Relaxed point defects in CuGa2AsTe2 (Cm)

Each is one defect in a periodic cell, named by the atoms that it adds and removes. Nearby atoms may have rearranged, and its site needn't be the most stable one. Unless it was free, the lattice is the bulk crystal's, which may come from another functional.

One interstitial As atom (As9Cu8Ga16Te16, charge -1), loosely relaxed in r2SCAN+rVV10:
49
Lattice="-2.5392 -8.2678 5.3431 -2.5392 8.2678 5.3431 -11.3223 0 -5.2941" pbc="T T T"
Te -8.124 1.871 -2.262
Ga -3.827 -0.032 -1.758
Ga -10.773 1.944 -1.658
Ga -11.112 -2.159 -1.498
Te -8.696 -1.508 -1.171
As -11.399 4.057 -0.574
As -4.412 1.985 -0.494
As -11.542 -4.262 -0.368
As -11.593 0.024 -0.343
Cu -6.703 1.914 -0.147
Cu -13.673 4.131 -0.018
Cu -13.815 -4.219 0.094
Cu -13.863 0.047 0.105
Cu -6.669 -1.972 0.502
Te -7.339 4.003 1.114
Te -14.435 -2.094 1.301
Te -0.613 1.968 1.27
Te -14.386 6.171 1.325
Te -7.504 -4.145 1.382
Ga -10.023 4.125 1.371
Ga -3.165 -2.074 1.476
Ga -10.146 -4.222 1.616
Ga -10.14 0.04 1.618
Te -7.465 0.155 1.552
Ga -3.203 2.01 1.58
As -9.428 6.094 2.543
Te -10.691 2.194 3.138
Te -3.736 4.128 3.133
Te -3.764 -4.086 3.185
Te -10.661 -2.091 3.172
Te -3.753 -0.037 3.161
Ga -6.388 4.175 3.577
Ga -6.383 -4.177 3.737
Ga -13.298 -2.108 3.669
Ga -13.322 2.064 3.691
Ga -6.338 0.057 3.87
As -13.91 -0.026 4.819
As -7.101 6.211 4.821
As -6.986 -2.081 4.892
As -6.912 2.184 4.904
Cu -9.208 2.284 5.204
Cu -9.276 -2.057 5.353
Cu -16.193 -0.048 5.353
Te -9.785 0.175 6.448
Te -3.148 2.131 6.626
Ga -12.4 -0.133 6.681
Ga -5.694 -2.088 6.905
Ga -5.724 2.137 6.98
Te -6.248 -0.02 8.489

One interstitial As atom (As9Cu8Ga16Te16, charge -3), loosely relaxed in r2SCAN+rVV10:
49
Lattice="-2.5392 -8.2678 5.3431 -2.5392 8.2678 5.3431 -11.3223 0 -5.2941" pbc="T T T"
Cu -11.236 -0.091 -5.085
Te -11.95 2.049 -3.933
Te -11.909 -2.152 -3.807
Te -8.231 1.793 -2.343
Te -8.358 -2.153 -1.843
Ga -3.739 -0.131 -1.581
Ga -10.745 2.108 -1.557
Ga -10.862 -2.02 -1.348
As -4.381 1.93 -0.49
Cu -6.715 1.772 -0.357
As -11.492 -4.158 -0.287
As -4.568 -2.033 -0.282
As -11.523 0.105 -0.345
As -11.33 4.119 -0.326
Cu -13.782 -4.196 0.079
Cu -13.801 0.069 0.148
Cu -13.671 4.111 0.095
Cu -6.861 -2.004 0.218
Te -6.657 4.153 0.575
Ga -9.414 5.086 1.027
Te -7.608 -4.125 1.419
Te -7.589 0.103 1.378
Ga -9.956 7.445 1.384
Te -14.445 2.089 1.519
Ga -3.225 2.096 1.623
Ga -3.185 -2.072 1.677
Ga -10.242 0.166 1.695
Ga -10.238 -4.214 1.771
As -8.383 3.396 2.396
Te -10.807 -1.98 3.124
Te -3.817 -4.173 3.228
Te -3.758 0.054 3.232
Te -3.852 4.126 3.272
Te -10.885 2.098 3.352
Ga -13.486 -2.128 3.678
Ga -6.379 0.135 3.719
Ga -6.447 -4.162 3.752
Ga -6.646 4.146 3.889
Ga -13.401 1.979 3.974
As -6.955 -1.97 4.811
As -14.056 -0.134 5.005
Cu -9.28 -1.725 5.145
As -7.038 2.031 5.124
Cu -9.376 2.099 5.432
Te -3.194 -2.094 6.561
Te -9.992 0.046 6.775
Ga -5.784 -2.136 6.926
Ga -5.705 1.966 7.089
Te -6.211 -0.147 8.638

One interstitial As atom (As9Cu8Ga16Te16, charge +2, atomic moments summing to 0.6 μB), loosely relaxed in r2SCAN+rVV10:
49
Lattice="-2.5392 -8.2678 5.3431 -2.5392 8.2678 5.3431 -11.3223 0 -5.2941" pbc="T T T"
Te -8.28 -1.949 -2.21
Te -8.189 2.09 -2.115
Ga -10.9 -2.042 -1.609
Ga -3.846 0.098 -1.628
Ga -10.834 2.067 -1.597
As -11.483 -4.135 -0.467
As -4.394 -1.991 -0.443
As -11.479 0.008 -0.422
As -4.532 2.095 -0.405
As -11.447 4.135 -0.426
Cu -6.783 -2.047 0.045
Cu -6.824 2.068 0.048
Cu -13.756 -4.136 0.081
Cu -13.753 0.004 0.078
Cu -13.72 4.134 0.067
Te -7.518 -0.006 1.334
Te -14.462 2.08 1.329
Te -7.522 4.132 1.347
Te -14.465 6.187 1.329
Te -14.449 -6.21 1.352
Te -14.451 -2.061 1.35
Te -7.617 -4.134 1.465
Ga -10.306 -4.135 1.601
Ga -3.182 -2.038 1.642
Ga -10.146 -0.1 1.567
Ga -3.178 2.052 1.593
Ga -10.188 4.135 1.626
Te -10.815 1.95 3.135
Te -3.751 -4.138 3.182
Te -10.728 -2.092 3.228
Te -3.769 0.007 3.206
Te -3.698 4.13 3.178
Ga -13.373 -2.068 3.743
Ga -6.381 -0.104 3.717
Ga -13.436 2.042 3.733
Ga -6.278 4.128 3.736
Ga -6.307 -4.136 3.835
As -8.905 4.135 4.338
As -7.072 -2.1 4.939
As -14.016 -0.007 4.916
As -6.933 1.983 4.902
Cu -9.363 -2.071 5.392
Cu -16.289 -0.007 5.42
Cu -9.321 2.047 5.39
Te -10.059 0.004 6.676
Ga -5.719 -2.058 6.937
Ga -12.687 0.098 6.908
Ga -5.719 2.029 6.985
Te -6.311 -0.015 8.551

One interstitial As atom (As9Cu8Ga16Te16, charge -2, atomic moments summing to 0.6 μB), loosely relaxed in r2SCAN+rVV10:
49
Lattice="-2.5392 -8.2678 5.3431 -2.5392 8.2678 5.3431 -11.3223 0 -5.2941" pbc="T T T"
Cu -11.226 -0.066 -5.105
Te -11.938 2.067 -3.938
Te -11.931 -2.134 -3.849
Te -8.228 1.991 -2.199
Te -8.265 -2.123 -2.04
Ga -10.838 2.132 -1.535
Ga -10.823 -2.039 -1.442
As -11.492 0.069 -0.365
As -11.487 -4.157 -0.35
As -4.549 -2.062 -0.313
Cu -6.633 1.69 -0.294
As -11.268 4.164 -0.261
Cu -13.772 -4.166 0.079
Cu -6.865 -2.035 0.099
Cu -13.779 0.048 0.135
Cu -13.618 4.13 0.115
Te -6.489 4.038 0.679
Ga -9.253 5.106 1.073
Te -7.57 -4.146 1.366
Te -7.574 0.032 1.369
Te -14.446 2.089 1.474
Ga -3.224 2.065 1.618
Ga -10.181 -4.143 1.661
Ga -3.203 -2.081 1.67
Ga -10.214 0.19 1.676
Ga -10.239 8.115 1.678
As -8.316 3.319 2.403
Te -10.829 -1.983 3.065
Te -3.826 -4.162 3.231
Te -3.773 0.024 3.234
Te -10.863 2.111 3.337
Te -3.798 4.091 3.301
Ga -13.47 -2.134 3.696
Ga -6.391 0.08 3.744
Ga -6.273 8.099 3.717
Ga -6.474 -4.127 3.755
Ga -13.392 1.989 3.903
Ga -6.609 4.08 3.936
As -6.862 -6.365 4.806
As -7.119 -1.973 4.859
As -14.049 -0.101 4.975
As -7.049 1.975 5.152
Cu -9.58 -1.945 5.259
Cu -9.395 2.008 5.448
Te -3.211 -2.086 6.589
Te -10.129 -0.02 6.777
Ga -5.815 -2.167 6.916
Ga -5.704 1.952 7.105
Te -6.212 -0.164 8.628

Te in place of one Cu atom (As8Cu7Ga16Te17, charge +3), loosely relaxed in r2SCAN+rVV10:
48
Lattice="-2.5392 -8.2678 5.3431 -2.5392 8.2678 5.3431 -11.3223 0 -5.2941" pbc="T T T"
Te -11.267 0.031 -5.1
Te -8.11 -2.075 -2.079
Te -8.107 2.08 -2.086
Ga -3.947 -0.003 -1.616
Ga -10.674 -2.065 -1.452
Ga -10.66 2.061 -1.422
As -4.5 -2.078 -0.46
As -4.496 2.073 -0.461
As -11.419 -0.005 -0.386
As -11.406 -4.117 -0.349
As -11.399 4.117 -0.337
Cu -13.705 -4.052 -0.015
Cu -13.713 0.004 0.024
Cu -13.7 4.039 -0.027
Cu -6.766 -2.063 0.09
Cu -6.765 2.061 0.085
Te -7.505 -4.157 1.291
Te -14.452 -2.029 1.329
Te -7.509 -0.001 1.33
Te -14.455 2.034 1.332
Te -7.508 4.153 1.292
Te -14.476 -5.831 1.603
Ga -3.295 -2.075 1.602
Ga -10.098 -0.003 1.627
Ga -3.299 2.072 1.605
Te -14.467 5.853 1.552
Ga -10.079 -4.137 1.66
Ga -10.08 4.144 1.674
Te -3.795 -4.156 3.173
Te -10.703 -2.054 3.211
Te -3.767 -0.003 3.177
Te -10.702 2.052 3.212
Te -3.805 4.149 3.173
Ga -6.439 -4.152 3.668
Ga -13.323 -2.194 3.696
Ga -6.423 -0.004 3.71
Ga -13.319 2.19 3.697
Ga -6.447 4.146 3.672
As -7.074 -2.099 4.818
As -7.073 2.088 4.823
As -13.735 -0.001 4.9
Cu -9.34 -2.051 5.353
Cu -9.341 2.043 5.355
Te -10.069 -0.004 6.651
Ga -5.743 -2.187 6.795
Ga -5.747 2.17 6.804
Ga -12.621 0 7.087
Te -6.51 -0.013 8.069

Te in place of one Cu atom (As8Cu7Ga16Te17, charge +1), loosely relaxed in r2SCAN+rVV10:
48
Lattice="-2.5392 -8.2678 5.3431 -2.5392 8.2678 5.3431 -11.3223 0 -5.2941" pbc="T T T"
Te -10.925 0.026 -4.446
Te -8.148 -2.046 -2.128
Te -8.145 2.044 -2.136
Ga -3.773 -0.001 -1.665
Ga -10.741 -2.116 -1.47
Ga -10.738 2.088 -1.479
As -4.522 -2.035 -0.499
As -4.522 2.038 -0.505
As -11.425 -0.01 -0.412
As -11.399 4.157 -0.352
As -11.406 -4.179 -0.349
Cu -13.712 -4.069 -0.062
Cu -13.708 4.069 -0.069
Cu -6.798 -2.045 0.027
Cu -13.717 0.007 0.01
Cu -6.798 2.046 0.023
Te -7.495 -4.134 1.284
Te -7.547 0 1.311
Te -7.501 4.132 1.285
Ga -10.076 -4.175 1.646
Ga -3.361 -2.08 1.586
Ga -10.145 -0.003 1.626
Ga -3.376 2.082 1.587
Ga -10.082 4.176 1.65
Te -3.833 -4.182 3.144
Te -3.849 4.18 3.15
Te -10.695 -2.094 3.188
Te -3.807 0 3.171
Te -10.697 2.087 3.188
Ga -13.319 -2.168 3.641
Ga -6.447 -4.149 3.693
Ga -6.45 -0.001 3.686
Ga -13.317 2.146 3.65
Ga -6.459 4.152 3.696
As -7.066 -2.08 4.834
As -13.615 -0.014 4.807
As -7.067 2.076 4.836
Cu -9.338 -2.073 5.346
Cu -9.339 2.068 5.346
Te -3.147 -2.039 6.576
Te -9.966 -0.003 6.65
Te -3.146 2.051 6.583
Ga -5.779 -2.047 6.846
Ga -5.778 2.039 6.845
Te -3.305 -5.749 6.916
Te -3.273 5.786 6.887
Ga -12.535 -0.003 6.975
Te -6.256 -0.004 8.409

Te in place of one Cu atom (As8Cu7Ga16Te17, charge +2, atomic moments summing to 0.6 μB), loosely relaxed in r2SCAN+rVV10:
48
Lattice="-2.5392 -8.2678 5.3431 -2.5392 8.2678 5.3431 -11.3223 0 -5.2941" pbc="T T T"
Te -10.776 0.009 -4.309
Te -8.138 -2.066 -2.142
Te -8.137 2.06 -2.143
Ga -3.788 -0.001 -1.663
Ga -10.742 -2.115 -1.506
Ga -10.742 2.098 -1.508
As -11.411 -4.157 -0.352
As -11.435 -0.007 -0.44
As -11.409 4.145 -0.358
Cu -13.718 -4.039 -0.066
Cu -13.716 4.037 -0.071
Cu -6.806 -2.046 0.026
Cu -13.723 0.003 0.015
Cu -6.807 2.045 0.025
Te -7.5 -4.128 1.288
Te -7.539 0 1.316
Te -7.506 4.126 1.29
Ga -10.075 -4.153 1.643
Ga -3.397 -2.07 1.56
Ga -10.135 -0.002 1.596
Ga -3.408 2.074 1.559
Ga -10.08 4.149 1.642
Te -3.831 -4.158 3.139
Te -3.838 4.161 3.139
Te -10.693 -2.072 3.19
Te -3.802 0.002 3.163
Te -10.697 2.069 3.19
Ga -13.314 -2.187 3.648
Ga -6.45 -4.132 3.696
Ga -6.454 -0.001 3.696
Ga -13.318 2.176 3.652
Ga -6.455 4.134 3.698
As -7.08 -6.223 4.811
As -13.624 -0.007 4.826
As -7.079 6.225 4.817
As -7.065 -2.07 4.856
As -7.064 2.069 4.856
Cu -9.34 -2.082 5.349
Cu -9.339 2.078 5.346
Te -3.167 -2.038 6.604
Te -9.943 -0.001 6.638
Te -3.169 2.042 6.604
Te -3.289 -5.797 6.803
Te -3.274 5.807 6.793
Ga -5.803 -2.03 6.889
Ga -5.804 2.029 6.89
Ga -12.494 -0.003 7
Te -6.248 0 8.518

Te in place of one Ga atom (As8Cu8Ga15Te17, charge +1, atomic moments summing to 1.3 μB), loosely relaxed in r2SCAN+rVV10:
48
Lattice="-2.5392 -8.2678 5.3431 -2.5392 8.2678 5.3431 -11.3223 0 -5.2941" pbc="T T T"
Te -8.192 -2.057 -2.174
Te -8.193 2.056 -2.174
Ga -10.817 -2.057 -1.602
Ga -10.817 2.055 -1.604
Te -3.638 0 -1.21
As -11.418 4.141 -0.452
As -11.417 -4.143 -0.45
As -11.435 -0.001 -0.425
As -4.666 -2.28 -0.238
As -4.669 2.279 -0.237
Cu -6.957 -2.088 0.046
Cu -13.722 0 0.037
Cu -6.96 2.09 0.046
Cu -13.682 -4.191 0.081
Cu -13.683 4.188 0.079
Te -7.553 -4.178 1.323
Te -14.367 -2.092 1.312
Te -7.554 0.001 1.333
Te -14.37 2.091 1.313
Te -7.557 4.179 1.324
Te -14.474 -6.225 1.353
Te -14.473 6.221 1.355
Ga -10.163 -4.137 1.598
Ga -10.153 0.001 1.605
Ga -10.168 4.136 1.598
Ga -3.203 -2.138 1.692
Ga -3.203 2.132 1.689
Te -3.767 -4.223 3.243
Te -10.694 -2.072 3.182
Te -3.779 -0.002 3.182
Te -10.696 2.071 3.184
Te -3.765 4.218 3.24
Ga -6.411 -4.107 3.683
Ga -13.318 -2.062 3.73
Ga -6.403 0 3.703
Ga -13.32 2.06 3.731
Ga -6.409 4.104 3.682
As -7.042 -2.065 4.883
As -13.928 -0.002 4.922
As -7.042 2.064 4.883
Cu -9.334 -2.075 5.337
Cu -9.333 2.074 5.336
Cu -16.21 -0.002 5.422
Te -10.063 0.001 6.533
Ga -5.643 -2.127 6.837
Ga -5.646 2.123 6.84
Ga -12.614 -0.001 6.928
Te -5.89 -0.005 8.377

As in place of one Cu atom (As9Cu7Ga16Te16, charge +2), loosely relaxed in r2SCAN+rVV10:
48
Lattice="-2.5392 -8.2678 5.3431 -2.5392 8.2678 5.3431 -11.3223 0 -5.2941" pbc="T T T"
As -11.28 0.006 -5.233
Te -8.115 -2.073 -2.089
Te -8.115 2.073 -2.092
Ga -3.933 -0.002 -1.615
Ga -10.695 -2.06 -1.469
Ga -10.694 2.058 -1.464
As -4.489 -2.079 -0.453
As -4.486 2.076 -0.453
As -11.417 -4.119 -0.366
As -11.42 -0.002 -0.376
As -11.417 4.117 -0.362
Cu -13.713 -4.098 0.009
Cu -13.717 0.001 0.035
Cu -13.714 4.1 0.011
Cu -6.763 -2.064 0.079
Cu -6.761 2.06 0.076
Te -7.511 -4.151 1.3
Te -14.437 -2.055 1.328
Te -7.512 -0.001 1.335
Te -14.439 2.056 1.328
Te -7.514 4.146 1.3
Te -14.439 -6.009 1.516
Te -14.438 6.02 1.508
Ga -10.095 -4.135 1.65
Ga -3.254 -2.054 1.599
Ga -10.109 -0.002 1.642
Ga -3.253 2.051 1.601
Ga -10.098 4.136 1.654
Te -3.776 -4.141 3.169
Te -10.716 -2.062 3.219
Te -3.78 -0.003 3.188
Te -10.715 2.059 3.22
Te -3.778 4.137 3.17
Ga -6.427 -4.14 3.677
Ga -13.345 -2.157 3.715
Ga -6.425 -0.003 3.721
Ga -13.344 2.152 3.714
Ga -6.43 4.137 3.677
As -7.064 2.086 4.849
As -7.063 -2.091 4.851
As -13.85 -0.003 4.908
Cu -9.34 -2.056 5.363
Cu -9.34 2.048 5.365
Te -10.08 -0.004 6.661
Ga -5.721 -2.162 6.827
Ga -5.722 2.16 6.826
Ga -12.652 -0.001 7.044
Te -6.437 -0.001 8.185

As in place of one Cu atom (As9Cu7Ga16Te16, charge +1, atomic moments summing to 0.6 μB), relaxed in r2SCAN+rVV10:
48
Lattice="-2.5392 -8.2678 5.3431 -2.5392 8.2678 5.3431 -11.3223 0 -5.2941" pbc="T T T"
As -10.668 0.005 -4.242
Te -8.155 -2.07 -2.152
Te -8.154 2.065 -2.155
Ga -3.776 0 -1.672
Ga -10.778 -2.098 -1.552
Ga -10.779 2.086 -1.557
As -11.421 -4.152 -0.384
As -11.44 -0.004 -0.439
As -11.42 4.143 -0.39
Cu -13.726 -4.101 -0.034
Cu -6.805 -2.054 0.012
Cu -13.729 0.001 0.026
Cu -6.807 2.053 0.012
Cu -13.724 4.099 -0.036
Te -7.497 -4.127 1.299
Te -7.539 -0.001 1.308
Te -7.505 4.124 1.301
Ga -10.087 -4.144 1.618
Ga -3.362 -2.057 1.568
Ga -10.143 -0.001 1.597
Ga -3.375 2.061 1.57
Ga -10.094 4.142 1.617
Te -3.813 -4.15 3.143
Te -3.819 4.153 3.146
Te -10.7 -2.077 3.188
Te -3.82 0 3.178
Te -10.705 2.075 3.189
Ga -6.437 -4.126 3.714
Ga -13.326 -2.157 3.655
Ga -6.462 -0.001 3.701
Ga -13.33 2.146 3.66
Ga -6.442 4.128 3.715
As -7.07 -6.226 4.825
As -13.753 -0.008 4.812
As -7.068 6.228 4.829
As -7.057 -2.063 4.889
As -7.056 2.062 4.887
Cu -9.34 2.076 5.35
Cu -9.341 -2.08 5.352
Te -3.148 -2.068 6.59
Te -9.979 -0.001 6.641
Te -3.147 2.07 6.591
Te -3.266 -5.979 6.74
Te -3.25 5.988 6.733
Ga -5.766 -2.018 6.92
Ga -5.766 2.018 6.919
Ga -12.569 -0.003 6.951
Te -6.209 0.001 8.581

Cu in place of one Te atom (As8Cu9Ga16Te15, charge -3), loosely relaxed in r2SCAN+rVV10:
48
Lattice="-2.5392 -8.2678 5.3431 -2.5392 8.2678 5.3431 -11.3223 0 -5.2941" pbc="T T T"
Te -8.195 -2.064 -2.177
Te -8.205 2.057 -2.182
Ga -10.846 -2.063 -1.723
Ga -10.847 2.071 -1.652
As -11.432 -4.153 -0.498
As -11.45 -0.014 -0.457
As -4.568 1.989 -0.515
As -11.449 4.149 -0.441
Cu -13.721 -4.118 -0.015
Cu -6.85 -2.119 0.043
Cu -6.844 2.058 0.028
Cu -13.757 4.126 -0.001
Cu -13.739 -0.006 0.072
Cu -13.607 -8.2 0.216
Te -7.507 -4.185 1.366
Te -7.497 -0.027 1.369
Te -7.492 4.094 1.415
Ga -10.117 -4.136 1.546
Ga -3.374 -2.104 1.559
Ga -10.11 -0.024 1.576
Ga -3.361 2.034 1.555
Ga -10.099 4.123 1.575
Te -3.801 -4.151 3.145
Te -3.817 4.066 3.137
Te -10.677 -2.094 3.205
Te -3.801 -0.034 3.173
Te -10.651 2.052 3.2
Ga -13.312 2.055 3.638
Ga -13.346 -2.076 3.651
Ga -6.409 -4.138 3.838
Ga -6.44 -0.035 3.846
Ga -6.41 4.022 3.919
As -7.116 6.196 4.835
As -13.947 -0.002 4.863
As -6.963 -2.089 5.065
As -6.921 1.955 5.179
Cu -9.295 -2.107 5.391
Cu -9.266 2.011 5.375
Te -3.257 6.223 6.495
Te -3.234 -6.155 6.599
Te -3.15 -2.109 6.603
Te -3.156 2.088 6.613
Te -10.025 -0.036 6.706
Ga -12.609 -0.004 6.88
Ga -5.801 -1.779 7.287
Ga -5.734 1.607 7.486
Cu -6.275 -0.165 8.844
Ga -8.569 -0.031 8.989

Cu in place of one Te atom (As8Cu9Ga16Te15, charge -2, atomic moments summing to 0.6 μB), loosely relaxed in r2SCAN+rVV10:
48
Lattice="-2.5392 -8.2678 5.3431 -2.5392 8.2678 5.3431 -11.3223 0 -5.2941" pbc="T T T"
Te -8.178 -2.079 -2.176
Te -8.185 2.062 -2.179
Ga -10.829 -2.057 -1.707
Ga -10.831 2.066 -1.638
As -11.455 -4.13 -0.479
As -4.486 1.944 -0.545
As -11.455 -0.014 -0.449
As -11.432 4.143 -0.435
Cu -13.742 -4.06 0.047
Cu -6.855 -2.104 0.041
Cu -6.784 2.039 -0.005
Cu -13.735 4.127 0.002
Cu -13.742 -0.023 0.092
Cu -13.606 -8.191 0.218
Te -14.464 2.096 1.323
Te -7.501 -4.176 1.364
Te -7.493 -0.018 1.367
Te -7.465 4.076 1.393
Ga -10.114 -4.13 1.545
Ga -3.313 2.019 1.548
Ga -3.328 -2.088 1.565
Ga -10.111 -0.017 1.579
Ga -10.077 4.103 1.574
Te -3.813 4.046 3.147
Te -3.771 -4.117 3.168
Te -10.701 -2.092 3.187
Te -3.791 -0.029 3.18
Te -10.66 2.055 3.208
Ga -6.076 8.097 3.633
Ga -13.358 -2.071 3.666
Ga -13.325 2.069 3.658
Ga -6.382 -4.155 3.814
Ga -6.439 -0.03 3.835
Ga -6.404 3.992 3.888
As -13.932 0.005 4.883
As -7.109 6.146 4.857
As -7.02 -2.101 5.011
As -6.934 1.957 5.171
Cu -9.339 -2.114 5.374
Cu -9.273 2.026 5.375
Te -3.23 6.225 6.499
Te -3.203 -6.142 6.61
Te -3.281 -2.056 6.67
Te -10.029 -0.039 6.683
Ga -12.615 -0.006 6.917
Ga -5.994 -1.817 7.256
Ga -5.706 1.691 7.437
Cu -6.265 -0.105 8.815

Cu in place of one Te atom (As8Cu9Ga16Te15, charge -4, atomic moments summing to 0.5 μB), relaxed in r2SCAN+rVV10:
48
Lattice="-2.5392 -8.2678 5.3431 -2.5392 8.2678 5.3431 -11.3223 0 -5.2941" pbc="T T T"
Cu -11.235 -0.002 -4.986
Te -8.19 -2.042 -2.179
Te -8.196 2.001 -2.18
Ga -10.824 -2.124 -1.619
Ga -10.826 2.084 -1.604
As -4.53 -2.049 -0.458
As -4.517 1.991 -0.472
As -11.432 -4.205 -0.429
As -11.429 -0.024 -0.44
As -11.435 4.161 -0.411
Cu -13.734 -4.191 -0.014
Cu -6.827 -2.116 0.026
Cu -6.813 2.064 0.009
Cu -13.745 4.151 -0.015
Cu -13.722 -0.024 0.057
Te -7.523 -4.189 1.348
Te -7.527 -0.021 1.325
Te -0.702 2.106 1.346
Te -7.511 4.12 1.367
Ga -10.135 -4.18 1.617
Ga -3.372 -2.164 1.636
Ga -10.133 -0.023 1.602
Ga -3.371 2.119 1.629
Ga -10.12 4.135 1.624
Te -3.795 -4.263 3.132
Te -3.802 4.218 3.126
Te -10.717 -2.079 3.222
Te -3.801 -0.022 3.168
Te -10.708 2.03 3.222
Ga -13.422 -2.062 3.638
Ga -13.411 2.015 3.63
Ga -6.395 -4.162 3.807
Ga -6.448 -0.021 3.763
Ga -6.396 4.097 3.84
Ga -5.805 8.234 3.817
As -14.168 -0.02 4.829
As -6.973 -2.086 4.965
As -6.956 2.015 5.016
Cu -9.291 -2.052 5.386
Cu -9.283 1.98 5.38
Te -3.157 -2.136 6.553
Te -3.157 2.092 6.551
Ga -12.544 -0.017 6.724
Te -3.243 6.14 6.668
Te -9.889 -0.032 6.837
Ga -5.818 -1.626 7.148
Ga -5.792 1.547 7.23
Cu -6.071 -0.08 8.813

Cu in place of one As atom (As7Cu9Ga16Te16, charge -2), loosely relaxed in r2SCAN+rVV10:
48
Lattice="-2.5392 -8.2678 5.3431 -2.5392 8.2678 5.3431 -11.3223 0 -5.2941" pbc="T T T"
Cu -11.219 0 -5.078
Cu -12.126 0 -2.391
Te -8.357 2.013 -2.052
Te -8.359 -2.008 -2.049
Ga -3.873 0.001 -1.645
Ga -11.138 1.666 -0.853
Ga -11.147 -1.659 -0.846
As -11.367 -4.152 -0.41
As -11.371 4.156 -0.41
Cu -13.245 -0.003 -0.221
Cu -13.663 -4.082 0.013
Cu -6.821 -2.082 0.003
Cu -6.823 2.084 0.003
Cu -13.666 4.08 0.012
Ga -10.119 0 1.01
Te -7.592 -4.146 1.327
Te -14.313 -1.98 1.313
Te -7.435 0 1.343
Te -14.312 1.976 1.31
Te -7.595 4.148 1.326
Te -14.412 -6.093 1.475
Ga -3.152 -2.095 1.504
Ga -3.156 2.097 1.507
Te -14.409 6.092 1.475
Ga -10.24 -4.207 1.719
Ga -10.245 4.209 1.72
Te -10.654 -1.981 3.137
Te -3.734 0.001 3.125
Te -10.656 1.982 3.137
Te -3.738 -4.154 3.156
Te -3.742 4.156 3.157
Ga -6.392 -4.139 3.669
Ga -6.418 0 3.721
Ga -6.396 4.139 3.668
Ga -13.248 -2.04 3.786
Ga -13.25 2.043 3.783
As -7.068 -6.18 4.868
As -7.008 -2.073 4.913
As -7.007 2.073 4.914
As -7.067 6.181 4.867
As -13.986 0.002 4.977
Cu -9.331 -2.068 5.359
Cu -9.331 2.068 5.358
Te -10.092 0 6.673
Ga -5.639 -2.021 6.912
Ga -5.638 2.02 6.913
Ga -12.718 0.001 7.057
Te -6.264 0 8.586

Cu in place of one As atom (As7Cu9Ga16Te16, charge -4), loosely relaxed in r2SCAN+rVV10:
48
Lattice="-2.5392 -8.2678 5.3431 -2.5392 8.2678 5.3431 -11.3223 0 -5.2941" pbc="T T T"
Ga -3.87 0.001 -1.582
Ga -10.805 -1.902 -1.509
Ga -10.803 1.906 -1.51
Cu -12.009 0.002 -1.084
As -11.355 -4.062 -0.406
As -11.357 4.064 -0.407
As -4.519 -2.008 -0.328
As -4.518 2.01 -0.325
Cu -13.662 -4.042 -0.027
Cu -13.664 4.046 -0.027
Cu -6.852 -1.957 0.093
Cu -6.853 1.961 0.096
Cu -13.487 -0.001 0.762
Ga -10.933 0.004 0.967
Te -8.105 0 1.201
Te -14.339 -6.11 1.259
Te -14.341 6.114 1.26
Te -7.484 -4.12 1.383
Te -7.485 4.126 1.382
Te -14.473 -2.154 1.512
Te -14.47 2.156 1.511
Ga -3.055 -1.984 1.634
Ga -3.053 1.985 1.634
Ga -10.12 -4.078 1.657
Ga -10.122 4.079 1.657
Ga -6.162 0 3.147
Te -10.673 -6.165 3.187
Te -3.802 -4.083 3.178
Te -10.706 -2.036 3.231
Te -10.707 2.038 3.234
Te -3.805 4.083 3.177
Te -10.674 6.167 3.186
Te -3.206 0 3.456
Ga -6.458 -4.132 3.838
Ga -6.462 4.133 3.837
Ga -13.252 -2.129 3.889
Ga -13.252 2.131 3.889
As -6.972 -1.964 4.834
As -6.972 1.964 4.833
As -13.914 0.001 4.951
Cu -9.265 -2.087 5.376
Cu -16.228 0.001 5.408
Cu -9.265 2.09 5.381
Te -10.014 0 6.689
Ga -5.776 -2.095 6.914
Ga -5.773 2.096 6.911
Ga -12.638 0.001 7
Te -6.307 0.002 8.53

Cu in place of one As atom (As7Cu9Ga16Te16, charge +1, atomic moments summing to 0.7 μB), relaxed in r2SCAN+rVV10:
48
Lattice="-2.5392 -8.2678 5.3431 -2.5392 8.2678 5.3431 -11.3223 0 -5.2941" pbc="T T T"
Te -11.848 -2.042 -3.88
Te -11.851 2.04 -3.883
Te -8.208 -2.048 -2.073
Te -8.209 2.049 -2.07
Ga -3.854 0.001 -1.63
Ga -10.858 -2.116 -1.393
Ga -10.859 2.116 -1.395
Cu -11.584 0.001 -0.549
As -11.422 -4.254 -0.368
As -4.48 -2.069 -0.44
As -4.481 2.07 -0.439
As -11.419 4.256 -0.371
Cu -6.764 -2.076 0.035
Cu -6.765 2.072 0.037
Cu -13.716 -4.198 0.056
Cu -13.712 4.2 0.052
Te -7.526 -4.147 1.305
Te -7.537 -0.003 1.27
Te -7.523 4.147 1.306
Te -14.372 -2.126 1.368
Ga -10.196 0.001 1.382
Te -14.376 2.13 1.367
Ga -3.146 -2.085 1.571
Ga -3.147 2.091 1.571
Ga -10.137 -4.184 1.662
Ga -10.134 4.185 1.659
Te -3.756 0.004 3.129
Te -10.665 2.036 3.149
Te -3.749 -4.156 3.18
Te -10.664 -2.032 3.151
Te -3.748 4.161 3.18
Ga -6.396 -4.152 3.688
Ga -6.455 0.001 3.686
Ga -6.397 4.153 3.688
Ga -13.259 -2.013 3.769
Ga -13.26 2.017 3.767
As -7.017 -2.076 4.879
As -13.968 0.002 4.944
As -7.02 2.078 4.878
Cu -9.314 -2.05 5.357
Cu -16.272 -0.001 5.426
Cu -2.692 0.002 5.409
Cu -9.318 2.052 5.356
Te -10.074 0.003 6.678
Ga -5.706 -2.051 6.905
Ga -5.712 2.055 6.905
Ga -12.692 0.002 6.998
Te -6.28 0.001 8.523
